Relaxed point defects in Zn2TiO4 (Imma)

Each is one defect in a periodic cell, named by the atoms that it adds and removes. Nearby atoms may have rearranged, and its site needn't be the most stable one. Unless it was free, the lattice is the bulk crystal's, which may come from another functional.

One interstitial Ag atom (AgO48Ti12Zn24, charge +1), loosely relaxed in r2SCAN:
85
Lattice="-2.9413 -8.9402 -4.3061 2.9413 -8.9402 4.3061 -5.8827 0 8.6122" pbc="T T T"
O -2.947 -8.822 -2.325
Zn -1.488 -13.392 -2.127
Zn -2.978 -10.396 -1.16
O -4.842 -7.559 -0.082
Ti -0.043 -11.917 -0.025
O -4.625 -10.461 -0.04
O -1.333 -10.399 -0.024
O -1.215 -7.435 0.014
O -1.319 -4.442 -0.013
Ti -0.076 -2.974 0.019
O -1.314 -13.38 0.052
Ag -3.164 -6.335 0.196
Zn -2.955 -13.415 1.202
O 0.003 -11.729 1.935
O -5.963 -9.047 1.931
Zn -1.947 -7.604 1.929
O 0.018 -14.927 1.955
O -0.115 -8.906 1.969
O -0.021 -5.906 1.962
O 0.011 -3.036 1.976
Zn -1.555 -16.431 2.093
Zn -1.521 -10.473 2.168
Zn -4.478 -10.436 2.152
Zn 1.435 -10.353 2.17
Zn -1.435 -4.419 2.24
O -2.978 -14.992 2.343
O -3.011 -11.852 2.359
O -2.991 -9.099 2.413
O -2.86 -5.876 2.438
O -2.985 -3.104 2.366
Zn 0.042 -13.259 3.027
Zn -5.839 -7.473 3.068
Zn 0.168 -7.403 3.251
O -1.637 -13.356 4.231
O -1.624 -7.478 4.236
Ti -3.142 -14.998 4.285
O -4.324 -13.43 4.29
Ti -2.928 -11.988 4.289
O -4.316 -10.441 4.336
O -4.28 -7.461 4.298
O -7.467 -7.431 4.284
O -4.298 -4.519 4.331
Ti -2.962 -3.018 4.324
O -1.66 -10.467 4.351
O -7.512 -10.408 4.35
O 1.615 -10.41 4.367
Ti -8.76 -8.957 4.352
Ti -3.029 -9.038 4.367
O 1.683 -7.413 4.361
Ti -2.985 -5.977 4.36
O -1.636 -4.465 4.372
Zn -0.041 -10.489 5.497
Zn -5.901 -10.434 5.495
Zn -5.887 -4.432 5.517
O -2.929 -14.837 6.207
O -2.993 -12.019 6.245
O -2.986 -8.887 6.268
O -2.94 -6.05 6.27
O -2.997 -2.92 6.25
Zn -1.493 -7.491 6.401
Zn -7.34 -7.422 6.449
Zn -4.429 -13.407 6.451
Zn -1.52 -13.413 6.499
Zn -4.419 -7.449 6.458
Zn -4.468 -1.498 6.451
O -0.095 -8.919 6.627
O -5.901 -14.792 6.696
O -5.892 -11.967 6.689
O -5.895 -8.853 6.665
O -5.869 -6.013 6.68
O -5.917 -2.882 6.702
Zn -2.977 -10.474 7.421
Zn -2.961 -4.461 7.423
Ti -5.811 -14.887 8.64
O -1.401 -10.509 8.594
O -4.568 -10.391 8.619
Ti -5.859 -8.974 8.565
Ti -0.095 -9.019 8.582
O -1.469 -7.473 8.622
O -4.526 -7.44 8.634
Ti -5.754 -5.952 8.603
O -4.554 -4.447 8.62
O -4.56 -13.367 8.654
Zn -2.984 -7.444 9.863
O -3.004 -8.994 11.025

One interstitial Ag atom (AgO48Ti12Zn24, charge +3, atomic moments summing to 1.9 μB), loosely relaxed in r2SCAN:
85
Lattice="-2.9413 -8.9402 -4.3061 2.9413 -8.9402 4.3061 -5.8827 0 8.6122" pbc="T T T"
O -2.957 -8.873 -2.327
Zn -2.938 -10.484 -1.176
O -1.325 -7.444 -0.083
O -1.352 -13.399 0.005
O -4.529 -10.43 -0.004
O -1.344 -10.41 -0.013
O -4.504 -7.449 0.022
O -1.347 -4.471 -0.012
Ti -0.08 -14.859 0.117
Ti -0.068 -0.046 0.116
Zn -2.801 -7.448 1.098
Zn -2.945 -13.348 1.176
O -0.034 -11.821 1.924
O 0.069 -8.931 1.908
O 0.054 -5.944 1.912
O -0.034 -3.06 1.92
O -0.016 -14.955 1.978
O -5.838 -8.996 1.951
Zn -1.471 -16.387 2.152
Zn -4.371 -10.458 2.152
Zn 1.434 -10.454 2.152
Zn -1.468 -10.36 2.152
Zn -1.473 -4.531 2.158
Zn -4.376 -4.431 2.155
Zn 1.43 -4.43 2.154
O -2.926 -14.959 2.328
O -2.908 -11.83 2.387
O -2.995 -8.945 2.396
O -3.012 -5.957 2.401
O -2.906 -3.067 2.385
Zn -4.825 -7.442 2.679
Zn 0.001 -13.347 3.129
Zn -0.141 -7.441 3.212
Ti -2.872 -14.842 4.19
Ti -2.858 -0.031 4.19
O -4.226 -13.414 4.309
O -1.589 -13.403 4.303
Ti -2.94 -11.895 4.319
O -7.54 -10.413 4.304
O -1.594 -10.418 4.32
O 1.589 -10.424 4.311
O -7.618 -7.443 4.316
O 1.562 -7.439 4.286
O -1.598 -4.478 4.321
Ti -2.955 -2.975 4.317
O -4.234 -10.436 4.351
Ti -2.893 -8.964 4.429
O -4.185 -7.453 4.436
O -1.619 -7.445 4.391
Ti -2.892 -5.915 4.429
O -4.235 -4.455 4.355
Zn -5.897 -10.444 5.436
Zn -5.898 -4.44 5.439
Zn -0.002 -10.485 5.484
O -2.898 -14.836 6.258
O -2.902 -11.998 6.275
O -2.911 -8.888 6.312
O -2.915 -6.009 6.314
O -2.898 -2.895 6.273
Zn -7.332 -7.446 6.388
Ag -4.413 -16.384 6.458
Zn -4.414 -13.337 6.456
Zn -4.413 -7.446 6.459
Zn -1.493 -7.45 6.532
Zn -4.409 -1.551 6.464
O -5.926 -11.993 6.647
O -5.909 -8.883 6.606
O 0.017 -8.878 6.635
O -5.915 -6.002 6.607
O -5.922 -2.888 6.645
O -5.928 -14.832 6.661
Zn -2.925 -10.446 7.484
Zn -2.929 -4.445 7.482
Ti -5.932 -8.972 8.491
O -4.638 -7.436 8.484
Ti -5.932 -5.927 8.49
O -4.598 -13.411 8.609
Ti -5.871 -11.913 8.603
O -4.59 -10.432 8.565
O -1.284 -10.417 8.618
O -1.204 -7.446 8.602
O -4.592 -4.453 8.567
Ti -5.886 -2.993 8.6
Zn -4.001 -7.448 10.242
O -2.984 -8.992 10.968

One interstitial Ag atom (AgO48Ti12Zn24, charge +2, atomic moments summing to 1 μB), loosely relaxed in r2SCAN:
85
Lattice="-2.9413 -8.9402 -4.3061 2.9413 -8.9402 4.3061 -5.8827 0 8.6122" pbc="T T T"
O -2.95 -8.863 -2.344
Zn -2.925 -10.464 -1.197
Ti -5.769 -8.982 -0.074
O -1.34 -7.435 -0.092
O -1.366 -13.341 0.049
O -4.517 -10.487 -0.047
O -1.345 -10.386 -0.012
O -4.486 -7.458 0.032
O -1.354 -4.449 -0.044
Ti -0.109 -14.847 0.074
Ti -0.059 -0.021 0.089
Zn -2.794 -7.459 1.122
Zn -2.959 -13.362 1.199
O -0.013 -11.79 1.934
O -5.722 -9.106 1.919
O 0.064 -8.913 1.896
O -0.013 -5.93 1.894
O -0.047 -3.042 1.902
O -0.039 -14.944 1.961
Zn -4.332 -10.504 2.15
Zn 1.453 -10.433 2.131
Zn -1.496 -4.523 2.142
Zn -1.473 -16.387 2.151
Zn -1.444 -10.368 2.168
Zn -4.394 -4.458 2.177
Zn 1.39 -4.38 2.158
O -2.931 -14.966 2.344
O -2.895 -11.844 2.406
O -2.927 -8.959 2.414
O -3.006 -5.978 2.411
O -2.927 -3.101 2.375
Zn -4.883 -7.496 2.688
Zn -0.024 -13.344 3.102
Zn -0.148 -7.431 3.186
Ti -2.88 -14.87 4.217
O -4.235 -13.433 4.324
O -1.593 -13.414 4.306
Ti -2.927 -11.914 4.35
O -7.528 -10.396 4.289
O 1.593 -10.417 4.308
O -7.637 -7.416 4.305
O 1.544 -7.431 4.276
O -4.235 -4.483 4.35
O -1.596 -4.504 4.32
Ti -2.942 -2.985 4.329
O -4.215 -10.441 4.36
O -1.587 -10.441 4.353
Ti -2.879 -8.967 4.42
O -4.192 -7.475 4.424
O -1.602 -7.454 4.4
Ti -2.895 -5.938 4.418
Zn -5.886 -10.419 5.428
Zn -5.899 -4.439 5.431
Zn 0.025 -10.49 5.511
O -2.888 -14.838 6.257
O -2.926 -12.011 6.291
O -2.906 -8.893 6.317
O -2.919 -6.028 6.314
O -2.898 -2.948 6.26
Zn -7.342 -7.421 6.382
Ag -4.415 -16.384 6.457
Zn -4.455 -13.355 6.451
Zn -1.485 -7.466 6.539
Zn -4.414 -7.446 6.459
Zn -4.367 -1.532 6.468
O -5.908 -8.862 6.605
O -5.918 -5.996 6.603
O -5.896 -2.877 6.63
O -6.045 -14.72 6.694
O -5.924 -11.94 6.66
O 0.036 -8.888 6.651
Zn -2.925 -10.446 7.49
Zn -2.937 -4.471 7.491
Ti -5.929 -8.952 8.502
O -4.632 -7.414 8.496
Ti -5.943 -5.922 8.499
O -4.606 -13.396 8.609
Ti -5.884 -11.904 8.591
O -4.59 -10.405 8.571
O -1.276 -10.434 8.617
O -1.187 -7.473 8.611
O -4.608 -4.448 8.559
Ti -5.898 -2.976 8.571
Zn -3.948 -7.391 10.237
O -2.998 -8.991 10.967

One interstitial P atom (O48PTi12Zn24, charge -1), loosely relaxed in r2SCAN:
85
Lattice="-2.9413 -8.9402 -4.3061 2.9413 -8.9402 4.3061 -5.8827 0 8.6122" pbc="T T T"
O -2.922 -8.871 -2.36
Zn -1.488 -13.409 -2.101
Zn -2.939 -10.418 -1.169
O -1.093 -4.44 -0.113
Ti -0.002 -11.915 0.007
O -4.515 -10.447 0.024
O -1.301 -10.423 -0.005
O -4.556 -7.698 -0.032
O -1.241 -7.451 -0.01
O -1.312 -13.405 0.063
P -3.599 -5.206 0.929
Zn -2.883 -7.641 1.03
Zn -2.921 -13.461 1.258
O 0.032 -15.003 1.924
O -5.929 -9.021 1.931
O 0.013 -9.022 1.948
O 0.014 -5.878 1.931
O 0.052 -3.034 1.939
O 0.042 -11.853 1.959
Zn -1.481 -16.435 2.147
Zn -4.438 -10.329 2.113
Zn -1.456 -10.479 2.176
Zn -1.401 -4.416 2.21
O -3.041 -11.776 2.265
O -2.917 -15.038 2.392
O -2.89 -9.016 2.362
O -2.752 -6.068 2.353
O -2.79 -2.946 2.46
Zn 0.157 -13.447 3.08
Zn -5.879 -7.49 3.129
Zn 0.006 -7.447 3.111
O -1.792 -13.22 3.925
Ti -3.129 -11.947 4.185
O -4.334 -13.41 4.281
O -7.454 -10.388 4.314
O -1.631 -10.437 4.313
O 1.657 -10.448 4.32
O -4.313 -10.345 4.281
Ti -2.887 -8.98 4.3
Ti -8.817 -8.939 4.299
O -7.498 -7.455 4.295
O -1.578 -7.478 4.313
O 1.619 -7.46 4.292
O -4.248 -7.441 4.257
Ti -2.907 -6.014 4.302
O -4.241 -4.521 4.318
O -1.568 -4.513 4.325
Ti -2.819 -2.967 4.335
Ti -2.777 -14.914 4.421
Zn -0.001 -10.476 5.442
Zn -5.873 -10.42 5.499
Zn -5.868 -4.47 5.498
O -3.101 -11.898 6.189
O -2.94 -8.844 6.239
O -2.929 -6.044 6.225
O -3.203 -14.894 6.283
O -2.935 -2.911 6.264
Zn -4.537 -13.417 6.37
Zn -4.406 -7.464 6.41
Zn -4.399 -1.495 6.428
Zn -7.329 -7.461 6.468
Zn -1.451 -7.441 6.477
O -0.027 -8.931 6.627
O -5.833 -6.046 6.65
O -5.837 -2.894 6.648
O -5.957 -14.841 6.689
O -5.914 -11.979 6.687
O -5.86 -8.874 6.675
Zn -1.782 -13.104 6.799
Zn -2.959 -10.374 7.422
Zn -2.935 -4.488 7.378
Ti -5.862 -14.906 8.62
O -4.549 -13.408 8.628
O -1.341 -10.523 8.574
O -4.545 -10.439 8.605
Ti -5.825 -8.926 8.626
Ti -0.101 -8.947 8.554
O -4.495 -7.474 8.631
O -1.343 -7.521 8.601
Ti -5.781 -5.94 8.601
O -4.458 -4.468 8.623
Ti -5.784 -2.963 8.603
Zn -2.887 -7.443 9.808
Zn -4.39 -10.433 10.78
O -2.943 -9.009 10.98

One interstitial P atom (O48PTi12Zn24, charge +1), loosely relaxed in r2SCAN:
85
Lattice="-2.9413 -8.9402 -4.3061 2.9413 -8.9402 4.3061 -5.8827 0 8.6122" pbc="T T T"
O -2.887 -9.049 -2.229
Zn -1.533 -13.326 -2.105
Zn -1.613 -6.506 -1.693
Zn -2.975 -10.654 -1.056
O -1.324 -4.591 -0.074
Ti -0.096 -3.002 -0.05
O -1.385 -13.326 -0.018
Ti -0.006 -11.944 0.02
O -4.589 -10.464 -0.01
O -4.556 -7.45 -0.012
O -1.358 -10.422 0.051
O -1.275 -7.443 0.093
Ti -0.055 -8.964 0.178
Zn -2.959 -13.419 1.189
Zn -2.966 -7.461 1.196
O -0.276 -14.796 1.919
O -5.87 -9.042 1.917
O -0.081 -3.107 1.921
O -0.007 -11.782 1.961
O -0.011 -8.998 2.017
O 0.003 -5.927 2.001
Zn -1.511 -16.395 2.122
Zn -4.421 -10.474 2.137
Zn -1.533 -4.534 2.087
Zn -1.514 -10.458 2.199
O -2.961 -3.072 2.33
O -3.018 -14.976 2.362
O -2.953 -11.87 2.376
O -2.963 -9.024 2.367
O -2.971 -5.91 2.362
Zn -5.82 -7.446 3.04
Zn -0.107 -13.249 3.171
Zn 0.007 -7.448 3.228
O -7.5 -10.618 4.222
Ti -8.679 -8.961 4.186
Ti -2.947 -14.922 4.268
O -4.29 -13.407 4.289
O -1.653 -13.407 4.312
Ti -2.976 -11.949 4.331
O 1.625 -10.46 4.3
O -4.27 -10.448 4.282
Ti -2.949 -8.959 4.299
O -4.303 -7.464 4.304
O -1.642 -7.482 4.296
O 1.643 -7.528 4.346
Ti -2.951 -5.978 4.319
O -4.268 -4.492 4.291
O -1.634 -4.487 4.302
Ti -2.945 -3.015 4.259
Ti -2.961 -0.03 4.305
O -1.639 -10.432 4.353
Zn -5.862 -10.75 5.299
Zn -5.855 -4.471 5.438
Zn 0.012 -10.429 5.484
P -7.283 -8.467 5.986
O -2.964 -14.814 6.216
O -2.919 -6.043 6.234
O -2.956 -2.941 6.214
O -2.989 -11.997 6.258
O -3.018 -8.867 6.259
Zn -4.417 -1.575 6.379
Zn -4.444 -13.467 6.453
Zn -1.505 -13.417 6.457
Zn -4.418 -7.452 6.462
Zn -1.502 -7.5 6.477
O -6.035 -14.768 6.577
O -6.009 -9.17 6.63
O -5.92 -2.963 6.64
O -5.857 -12.014 6.711
O 0.018 -8.868 6.652
O -5.667 -5.934 6.741
Zn -2.996 -10.434 7.429
Zn -2.945 -4.482 7.404
O -4.668 -16.179 8.171
Ti -5.943 -14.913 8.505
O -1.334 -10.44 8.547
O -4.596 -10.405 8.616
O -4.54 -7.534 8.617
O -1.319 -7.475 8.628
O -4.598 -13.428 8.669
Ti -5.658 -5.962 8.749
O -4.508 -4.468 8.661
Zn -2.892 -7.454 9.808
Zn -4.392 -10.443 10.758
O -2.908 -9.082 10.886

One interstitial P atom (O48PTi12Zn24, charge +3), loosely relaxed in r2SCAN:
85
Lattice="-2.9413 -8.9402 -4.3061 2.9413 -8.9402 4.3061 -5.8827 0 8.6122" pbc="T T T"
O -2.948 -8.867 -2.367
Zn -2.939 -10.404 -1.192
O -1.298 -10.442 -0.072
O -4.696 -7.553 -0.059
O -1.173 -7.58 -0.075
O -1.306 -13.419 0.006
O -4.558 -10.415 -0.002
O -1.699 -4.783 0.143
P -2.931 -5.636 0.732
Zn -2.928 -7.879 0.821
Zn -2.881 -13.409 1.225
O 0 -15.058 1.885
O 0.012 -11.773 1.874
O -5.911 -9.002 1.923
O 0.027 -9.023 1.916
O -0.039 -5.867 1.931
O 0.068 -3.037 1.953
Zn -1.515 -16.411 2.116
Zn -4.427 -10.425 2.133
Zn -1.444 -10.436 2.158
O -2.938 -9.049 2.301
O -2.936 -5.502 2.297
O -2.932 -14.951 2.401
O -2.876 -11.878 2.421
Zn -1.261 -4.296 2.481
O -2.947 -2.973 2.452
Zn 0.021 -13.384 2.753
Zn 0.004 -7.451 3.06
Zn -5.879 -7.449 3.094
Ti -2.859 -8.806 4.24
O -7.508 -7.474 4.245
O 1.593 -7.458 4.249
O -4.225 -7.362 4.214
O -1.619 -7.355 4.218
Ti -3.032 -14.987 4.33
O -4.2 -13.39 4.281
Ti -3.089 -11.736 4.311
O -7.476 -10.431 4.329
O -4.299 -10.362 4.288
O -1.643 -10.393 4.317
Ti 2.857 -8.879 4.308
Ti -2.938 -2.907 4.343
O -1.227 -13.729 4.45
O 1.632 -10.461 4.368
O -4.274 -4.459 4.416
O -1.612 -4.444 4.431
Ti -2.96 -5.884 4.475
Zn -5.881 -10.42 5.503
Zn -0.017 -10.431 5.491
Zn -5.92 -4.474 5.543
O -2.987 -11.928 6.215
O -2.936 -8.811 6.17
O -2.901 -14.785 6.252
O -2.938 -6.013 6.299
O -2.954 -2.873 6.307
Zn -4.43 -13.433 6.403
Zn -7.315 -7.5 6.402
Zn -4.439 -7.463 6.409
Zn -1.451 -7.446 6.459
Zn -4.43 -1.494 6.462
O -5.875 -14.846 6.639
O -5.873 -12.023 6.607
O -5.823 -8.875 6.622
O -0.062 -8.869 6.644
O -5.892 -6.033 6.694
Zn -1.676 -13.209 6.763
O -5.954 -2.969 6.754
Zn -2.941 -10.342 7.385
Zn -2.947 -4.415 7.484
Ti -5.883 -11.926 8.514
O -4.52 -10.487 8.544
Ti -5.837 -14.893 8.568
O -4.547 -13.43 8.616
O -1.379 -10.459 8.612
Ti -5.811 -9.019 8.592
Ti -0.081 -8.957 8.607
O -4.48 -7.473 8.627
O -1.387 -7.44 8.642
Ti -5.766 -6.094 8.625
O -4.616 -4.487 8.593
Ti -5.757 -2.855 8.645
Zn -2.938 -7.508 9.857
Zn -4.379 -4.523 10.724
Zn -4.402 -10.44 10.772
O -2.946 -9.073 10.989

One interstitial P atom (O48PTi12Zn24, charge +5), loosely relaxed in r2SCAN:
85
Lattice="-2.9413 -8.9402 -4.3061 2.9413 -8.9402 4.3061 -5.8827 0 8.6122" pbc="T T T"
O -2.956 -8.877 -2.407
Zn -2.919 -10.401 -1.234
O -4.556 -10.546 -0.065
O -1.332 -10.453 -0.076
O -1.328 -13.423 -0.037
Ti -0.048 -9.023 -0.026
O -4.569 -7.52 0.017
O -1.316 -7.472 0.003
O -1.705 -4.489 0.104
P -2.943 -4.495 1.047
Zn -2.925 -7.566 1.094
Zn -2.813 -13.422 1.291
O 0.008 -15.064 1.837
O 0.004 -11.788 1.839
O -5.869 -9.091 1.9
O -0.013 -9.031 1.9
O 0.026 -5.92 1.931
O 0.017 -3.049 1.93
O -2.934 -5.708 1.995
O -2.955 -3.273 1.981
Zn -1.462 -16.407 2.121
Zn -1.459 -10.437 2.126
Zn -4.363 -10.409 2.163
O -2.895 -14.987 2.419
O -2.896 -11.857 2.416
O -2.93 -9.007 2.353
Zn 0.018 -13.427 2.685
Zn -0.879 -4.487 2.775
Zn -5.892 -7.551 3.096
Zn 0.023 -7.508 3.074
O -7.515 -7.475 4.211
O 1.611 -7.455 4.23
O -4.241 -7.37 4.23
O -1.61 -7.361 4.241
Ti -3 -15.053 4.343
O -4.171 -13.424 4.272
Ti -3.022 -11.793 4.335
O -7.489 -10.442 4.305
O -4.254 -10.397 4.326
O -1.633 -10.391 4.325
O 1.619 -10.438 4.309
Ti -2.865 -8.868 4.272
Ti 2.885 -8.889 4.278
Ti -2.876 -0.095 4.268
O -1.25 -13.446 4.418
Ti -2.95 -5.993 4.549
O -4.236 -4.485 4.461
O -1.642 -4.483 4.471
Ti -2.946 -2.98 4.559
Zn 0.013 -10.35 5.406
Zn -5.898 -10.376 5.478
Zn -6 -4.481 5.587
O -2.962 -11.96 6.245
O -2.925 -8.814 6.208
O -2.951 -14.876 6.252
Zn -4.52 -13.421 6.298
Zn -7.358 -7.482 6.419
Zn -4.458 -7.504 6.446
O -2.935 -6.048 6.35
O -2.936 -2.916 6.356
Zn -4.46 -1.459 6.448
Zn -1.426 -7.49 6.486
O -5.881 -14.856 6.578
O -5.883 -11.985 6.577
O -5.898 -8.848 6.638
O 0.009 -8.9 6.657
O -5.923 -6.033 6.704
O -5.924 -2.931 6.703
Zn -2.063 -13.408 7.07
Zn -2.953 -10.355 7.403
Zn -2.951 -4.484 7.565
Ti -5.859 -14.911 8.498
Ti -5.871 -11.934 8.497
O -1.298 -10.541 8.535
O -4.571 -10.435 8.52
O -4.533 -13.422 8.556
O -4.55 -7.466 8.611
O -1.308 -7.504 8.639
Ti -5.815 -6.107 8.617
O -4.648 -4.481 8.571
Ti -5.813 -2.855 8.617
Zn -2.955 -7.52 9.785
Zn -4.31 -4.48 10.6
Zn -4.418 -10.43 10.72
O -2.961 -9.056 10.941

One interstitial P atom (O48PTi12Zn24, atomic moments summing to 0.7 μB), loosely relaxed in r2SCAN:
85
Lattice="-2.9413 -8.9402 -4.3061 2.9413 -8.9402 4.3061 -5.8827 0 8.6122" pbc="T T T"
O -2.915 -8.865 -2.364
Zn -1.491 -13.414 -2.107
Zn -2.917 -10.413 -1.182
O -1.103 -4.428 -0.109
O -1.313 -13.401 0.049
O -4.537 -10.493 -0.031
O -1.305 -10.417 -0.007
O -4.538 -7.719 -0.029
O -1.243 -7.447 -0.01
P -3.565 -5.303 0.808
Zn -2.862 -7.734 1.018
Zn -2.922 -13.46 1.232
O 0.04 -15 1.921
O 0.038 -11.833 1.946
O -5.907 -9.036 1.93
O 0.012 -9.017 1.946
O -0.009 -5.873 1.937
O 0.033 -3.034 1.946
Zn -1.468 -16.432 2.141
Zn -4.436 -10.371 2.12
Zn -1.451 -10.485 2.182
Zn -1.402 -4.413 2.231
O -3.029 -11.81 2.295
O -2.877 -6.022 2.279
O -2.898 -15.018 2.405
O -2.902 -9.053 2.367
O -2.944 -3.08 2.394
Zn 0.228 -13.415 3.011
Zn -5.873 -7.485 3.118
Zn 0.011 -7.446 3.11
O -1.722 -13.195 4.043
Ti -3.108 -11.927 4.221
O -4.314 -13.413 4.287
O -7.46 -10.386 4.312
O -4.305 -10.354 4.297
O -1.636 -10.419 4.321
O 1.648 -10.443 4.337
Ti -2.89 -8.97 4.309
Ti 2.936 -8.932 4.299
O -7.494 -7.447 4.276
O -4.249 -7.436 4.261
O -1.6 -7.446 4.279
O 1.623 -7.447 4.288
Ti -2.932 -6.001 4.339
O -1.59 -4.515 4.309
Ti -2.849 -2.959 4.346
Ti -2.794 -14.909 4.402
O -4.257 -4.531 4.366
Zn -0.013 -10.489 5.469
Zn -5.881 -10.407 5.496
Zn -5.886 -4.465 5.519
O -3.076 -11.911 6.206
O -2.928 -8.832 6.243
O -2.916 -6.04 6.229
O -2.94 -2.935 6.247
O -3.064 -14.798 6.327
Zn -4.534 -13.407 6.367
Zn -4.409 -7.469 6.42
Zn -4.405 -1.486 6.439
Zn -7.321 -7.462 6.457
Zn -1.437 -7.436 6.47
O -0.032 -8.922 6.632
O -5.929 -14.833 6.676
O -5.917 -11.971 6.676
O -5.86 -8.869 6.676
O -5.832 -6.045 6.658
O -5.838 -2.886 6.656
Zn -1.796 -13.161 6.841
Zn -2.957 -10.374 7.419
Zn -2.93 -4.488 7.407
Ti -5.851 -14.896 8.613
O -4.552 -13.397 8.632
Ti -5.889 -11.904 8.597
O -1.336 -10.516 8.573
O -4.544 -10.432 8.596
Ti -5.822 -8.927 8.628
Ti -0.096 -8.936 8.561
O -4.502 -7.462 8.627
O -1.325 -7.489 8.636
Ti -5.788 -5.932 8.603
O -4.46 -4.464 8.629
Ti -5.789 -2.952 8.611
Zn -2.915 -7.446 9.808
Zn -4.391 -10.43 10.779
O -2.946 -9.009 10.978

One interstitial P atom (O48PTi12Zn24, charge +2, atomic moments summing to 0.8 μB), loosely relaxed in r2SCAN:
85
Lattice="-2.9413 -8.9402 -4.3061 2.9413 -8.9402 4.3061 -5.8827 0 8.6122" pbc="T T T"
O -2.852 -9.083 -2.217
Zn -1.517 -13.348 -2.095
Zn -1.629 -6.393 -1.597
Zn -2.971 -10.696 -1.03
O -1.316 -4.586 -0.1
O -1.373 -13.346 -0.018
Ti -0.01 -11.94 0.005
O -4.586 -10.464 -0.014
O -1.344 -10.422 0.048
O -4.555 -7.45 -0.021
Ti -0.083 -2.995 -0.039
O -1.272 -7.447 0.093
Ti -0.045 -8.957 0.201
Zn -2.97 -13.419 1.182
Zn -2.979 -7.47 1.197
O -0.273 -14.82 1.907
O -0.008 -11.789 1.948
O -5.882 -9.042 1.916
O -0.064 -3.114 1.911
O 0.006 -9.008 2.022
O 0.019 -5.926 1.988
Zn -1.545 -16.373 2.115
Zn -4.419 -10.471 2.132
Zn -1.534 -4.534 2.08
Zn -1.519 -10.462 2.202
O -2.956 -3.075 2.326
O -3.02 -14.967 2.363
O -2.952 -11.877 2.374
O -2.96 -9.029 2.364
O -2.964 -5.912 2.351
Zn -5.817 -7.452 3.042
Zn -0.149 -13.226 3.168
Zn -0.009 -7.445 3.222
Ti -2.952 -14.927 4.275
O -4.295 -13.411 4.292
O -1.659 -13.413 4.319
Ti -2.981 -11.948 4.329
O -7.521 -10.512 4.254
O 1.615 -10.457 4.299
O -4.278 -10.45 4.28
O -1.641 -10.435 4.349
Ti -2.954 -8.964 4.297
O -4.296 -7.463 4.297
O -1.64 -7.484 4.293
O 1.631 -7.527 4.343
Ti -2.949 -5.98 4.303
O -4.269 -4.493 4.289
O -1.627 -4.484 4.285
Ti -2.947 -3.02 4.258
Ti -2.956 -0.034 4.298
Zn -5.868 -10.766 5.287
Zn -5.842 -4.474 5.444
Zn -0.01 -10.432 5.494
P -7.329 -8.419 6.119
O -2.969 -14.823 6.222
O -2.913 -6.038 6.223
O -2.951 -2.938 6.212
O -2.988 -11.996 6.257
O -3.02 -8.868 6.255
Zn -4.43 -13.461 6.445
Zn -4.393 -7.438 6.447
Zn -4.4 -1.563 6.389
Zn -1.507 -13.418 6.46
Zn -1.499 -7.496 6.463
O -6.003 -14.798 6.606
O -6.048 -9.163 6.594
O 0.023 -8.865 6.646
O -5.889 -2.952 6.649
O -5.862 -12.025 6.701
O -5.673 -5.956 6.728
Zn -2.984 -10.432 7.425
Zn -2.923 -4.482 7.383
O -4.652 -16.266 8.26
Ti -5.913 -14.905 8.521
O -1.332 -10.44 8.548
O -4.601 -10.403 8.603
O -4.531 -7.533 8.609
O -1.322 -7.479 8.62
O -4.595 -13.441 8.675
Ti -5.618 -5.956 8.748
O -4.496 -4.448 8.65
Zn -2.886 -7.444 9.783
Zn -4.386 -10.488 10.728
O -2.943 -9.07 10.875
Ti -2.909 -8.953 12.732

One interstitial P atom (O48PTi12Zn24, charge +4, atomic moments summing to 0.7 μB), loosely relaxed in r2SCAN:
85
Lattice="-2.9413 -8.9402 -4.3061 2.9413 -8.9402 4.3061 -5.8827 0 8.6122" pbc="T T T"
O -2.949 -8.858 -2.385
Zn -2.936 -10.4 -1.222
O -1.326 -10.42 -0.066
O -1.314 -13.397 0.01
O -4.543 -10.454 -0.013
O -4.605 -7.519 0.007
O -1.275 -7.498 -0.01
O -1.693 -4.677 0.048
P -2.936 -5.451 0.568
Zn -2.925 -7.923 0.9
Zn -2.885 -13.423 1.236
O -0.009 -15.067 1.868
O 0.017 -11.703 1.854
O -5.876 -9.03 1.934
O 0 -8.991 1.922
O -0.051 -5.838 1.926
O 0.042 -3.034 1.933
Zn -1.503 -16.411 2.128
O -2.936 -5.721 2.077
Zn -4.417 -10.475 2.165
Zn -1.445 -10.434 2.204
O -2.93 -14.978 2.413
O -2.879 -11.898 2.442
O -2.945 -9.085 2.36
O -2.939 -3.102 2.423
Zn -1.257 -4.339 2.49
Zn 0.017 -13.36 2.575
Zn -5.868 -7.459 3.096
Zn -0.005 -7.423 3.063
O -7.512 -7.452 4.228
O -4.226 -7.378 4.246
O -1.618 -7.369 4.247
O 1.597 -7.436 4.234
Ti -3.068 -14.989 4.337
O -4.199 -13.407 4.297
Ti -3.066 -11.739 4.34
O -7.47 -10.409 4.32
O -4.294 -10.379 4.325
Ti 2.856 -8.862 4.3
Ti -2.866 -8.823 4.283
Ti -2.948 -0.043 4.314
O -1.253 -13.632 4.361
O -1.635 -10.409 4.361
O 1.627 -10.447 4.356
O -4.258 -4.502 4.409
O -1.618 -4.498 4.419
Ti -2.937 -2.929 4.35
Ti -2.952 -5.916 4.562
Zn 0.005 -10.48 5.525
Zn -5.892 -10.376 5.515
Zn -5.918 -4.472 5.54
O -2.89 -14.791 6.25
O -2.97 -11.957 6.242
O -2.934 -8.823 6.21
O -2.948 -2.911 6.289
Zn -4.429 -13.416 6.419
Zn -7.336 -7.471 6.421
Zn -4.451 -7.49 6.436
O -2.934 -6.037 6.36
Zn -1.425 -7.491 6.463
Zn -4.423 -1.491 6.456
O -5.884 -14.824 6.613
O -5.88 -11.994 6.599
O -0.014 -8.895 6.675
O -5.876 -8.84 6.653
O -5.897 -6.025 6.703
O -5.934 -2.952 6.731
Zn -1.675 -13.276 6.785
Zn -2.942 -10.365 7.404
Zn -2.945 -4.412 7.515
Ti -5.839 -14.89 8.526
Ti -5.906 -11.908 8.49
O -4.554 -10.431 8.532
O -4.554 -13.406 8.618
O -1.338 -10.468 8.595
Ti -5.866 -9.006 8.617
O -4.513 -7.46 8.638
Ti -5.749 -6.069 8.619
O -4.622 -4.474 8.592
Ti -5.762 -2.821 8.63
O -1.35 -7.47 8.657
Zn -2.942 -7.506 9.843
Zn -4.39 -4.486 10.714
Zn -4.394 -10.41 10.759
O -2.939 -9.062 10.975
